Relaxed point defects in Al3In2Cu5O10 (C2/m)

Each is one defect in a periodic cell, named by the atoms that it adds and removes. Nearby atoms may have rearranged, and its site needn't be the most stable one. Unless it was free, the lattice is the bulk crystal's, which may come from another functional.

In in place of one Al atom (Al11Cu20In9O40, charge -2), loosely relaxed in r2SCAN:
80
Lattice="-4.3988 -7.5484 5.6953 4.3988 -7.5484 -5.6953 10.5447 0 -0.012" pbc="T T T"
O 11.259 -7.556 -4.698
O 6.22 -7.558 -4.61
Cu 6.153 -10.77 -2.858
Cu 11.432 -10.708 -2.861
Cu 8.81 -9.055 -2.861
Cu 11.397 -7.552 -2.87
Cu 8.813 -6.052 -2.858
Cu 11.433 -4.4 -2.863
Cu 6.155 -4.326 -2.857
Cu 3.48 -9.217 -2.83
Cu 6.317 -7.564 -2.803
Cu 3.472 -5.893 -2.825
O 11.322 -13.371 -1.052
O 11.319 -1.731 -1.057
O 5.959 -13.571 -1.008
O 3.628 -11.859 -1.002
O 8.882 -11.838 -1.01
O 0.988 -10.674 -0.996
O 6.254 -10.745 -1.011
O 3.349 -9.06 -0.994
O 8.622 -9.032 -1.015
O 1.059 -7.556 -1.032
O 6.32 -7.552 -0.985
O 8.619 -6.073 -1.015
O 3.35 -6.046 -0.992
O 0.991 -4.429 -0.999
O 6.257 -4.36 -1.013
O 3.632 -3.25 -1.004
O 8.885 -3.27 -1.013
O 5.956 -1.534 -1.01
In 2.672 -13.489 0.002
In 7.877 -13.49 -0.007
Al 5.274 -12.081 -0.011
Al 0.002 -11.995 -0.003
Al 2.637 -10.524 0.002
Al 7.91 -10.524 -0.023
In 0.001 -9.082 0.002
In 5.273 -9.123 -0.009
Al 2.644 -7.553 -0.021
Al 7.905 -7.552 0.001
In 5.275 -5.981 -0.008
In 10.547 -6.023 -0.02
Al 2.638 -4.581 0.004
Al 7.913 -4.581 -0.021
Al 0.004 -3.11 -0.004
Al 5.276 -3.025 -0.01
In 2.674 -1.615 -0.012
In 7.878 -1.615 -0.018
O 4.595 -13.572 0.992
O -0.769 -13.374 1.038
O 6.916 -11.855 0.985
O 1.663 -11.834 0.994
O 4.292 -10.747 0.993
O 9.558 -10.677 0.98
O 7.199 -9.059 0.973
O 1.93 -9.032 0.996
O 4.228 -7.552 0.967
O 9.489 -7.549 1.013
O 1.928 -6.074 0.996
O 7.2 -6.045 0.974
O 4.293 -4.359 0.993
O 9.561 -4.431 0.977
O 1.666 -3.266 0.991
O 6.92 -3.247 0.984
O -0.77 -1.733 1.032
O 4.591 -1.536 0.988
Cu 4.391 -10.778 2.838
Cu -0.885 -10.706 2.844
Cu 7.08 -9.212 2.806
Cu 1.74 -9.053 2.84
Cu 4.23 -7.546 2.784
Cu 1.739 -6.051 2.842
Cu 7.074 -5.887 2.81
Cu -0.886 -4.399 2.843
Cu 4.393 -4.332 2.84
Cu -0.853 -7.55 2.851
O 4.328 -7.548 4.591
O -0.711 -7.549 4.679
Al 0.875 -7.553 5.685
In 6.148 -7.552 5.678

In in place of one Al atom (Al11Cu20In9O40, charge -1, atomic moments summing to 0.8 μB), loosely relaxed in r2SCAN:
80
Lattice="-4.3988 -7.5484 5.6953 4.3988 -7.5484 -5.6953 10.5447 0 -0.012" pbc="T T T"
O 11.267 -7.555 -4.7
O 6.212 -7.557 -4.617
Cu 6.156 -10.76 -2.857
Cu 11.436 -10.705 -2.862
Cu 8.807 -9.053 -2.86
Cu 11.411 -7.553 -2.872
Cu 8.809 -6.053 -2.857
Cu 11.434 -4.401 -2.862
Cu 6.155 -4.336 -2.856
Cu 3.474 -9.201 -2.834
Cu 6.311 -7.562 -2.809
Cu 3.468 -5.907 -2.83
O 11.326 -1.715 -1.053
O 5.96 -13.574 -1.009
O 11.327 -13.388 -1.048
O 3.627 -11.864 -1.003
O 8.883 -11.848 -1.012
O 0.986 -10.683 -0.998
O 6.255 -10.744 -1.011
O 3.352 -9.06 -0.999
O 8.624 -9.033 -1.015
O 1.058 -7.553 -1.034
O 6.32 -7.552 -0.993
O 8.622 -6.071 -1.014
O 3.352 -6.045 -0.996
O 0.988 -4.421 -0.999
O 6.256 -4.36 -1.011
O 8.885 -3.258 -1.014
O 3.629 -3.244 -1.004
O 5.958 -1.53 -1.012
In 2.676 -13.489 0.006
In 7.872 -13.488 -0.013
Al 5.274 -12.08 -0.011
Al 10.546 -12.002 -0.015
Al 2.636 -10.525 0.001
Al 7.912 -10.526 -0.022
In 0.002 -9.087 -0.001
In 5.274 -9.12 -0.01
Al 2.645 -7.553 -0.022
Al 7.903 -7.553 0.002
In 0.003 -6.018 -0.004
In 5.275 -5.985 -0.008
Al 2.636 -4.58 0.003
Al 7.913 -4.58 -0.02
Al 0.003 -3.103 -0.004
Al 5.275 -3.026 -0.009
In 2.677 -1.617 -0.005
In 7.873 -1.617 -0.022
Al 5.274 -0.004 -0.01
O 4.591 -13.575 0.993
O -0.776 -13.391 1.033
O 6.919 -11.861 0.985
O 1.664 -11.847 0.996
O 4.293 -10.746 0.992
O 9.561 -10.685 0.98
O 7.197 -9.06 0.977
O 1.927 -9.035 0.996
O 4.229 -7.553 0.975
O 9.491 -7.552 1.015
O 1.926 -6.072 0.996
O 7.197 -6.046 0.979
O 4.294 -4.361 0.992
O 9.562 -4.423 0.979
O 1.666 -3.257 0.993
O 6.922 -3.242 0.985
O -0.777 -1.716 1.028
O 4.589 -1.532 0.99
Cu 4.392 -10.767 2.837
Cu -0.886 -10.706 2.843
Cu 7.084 -9.199 2.81
Cu 1.742 -9.052 2.839
Cu 4.234 -7.547 2.791
Cu 1.742 -6.052 2.841
Cu 7.08 -5.905 2.814
Cu -0.888 -4.401 2.844
Cu 4.392 -4.343 2.838
Cu -0.864 -7.55 2.854
O 4.335 -7.549 4.598
O -0.719 -7.549 4.681
In 6.148 -7.552 5.678
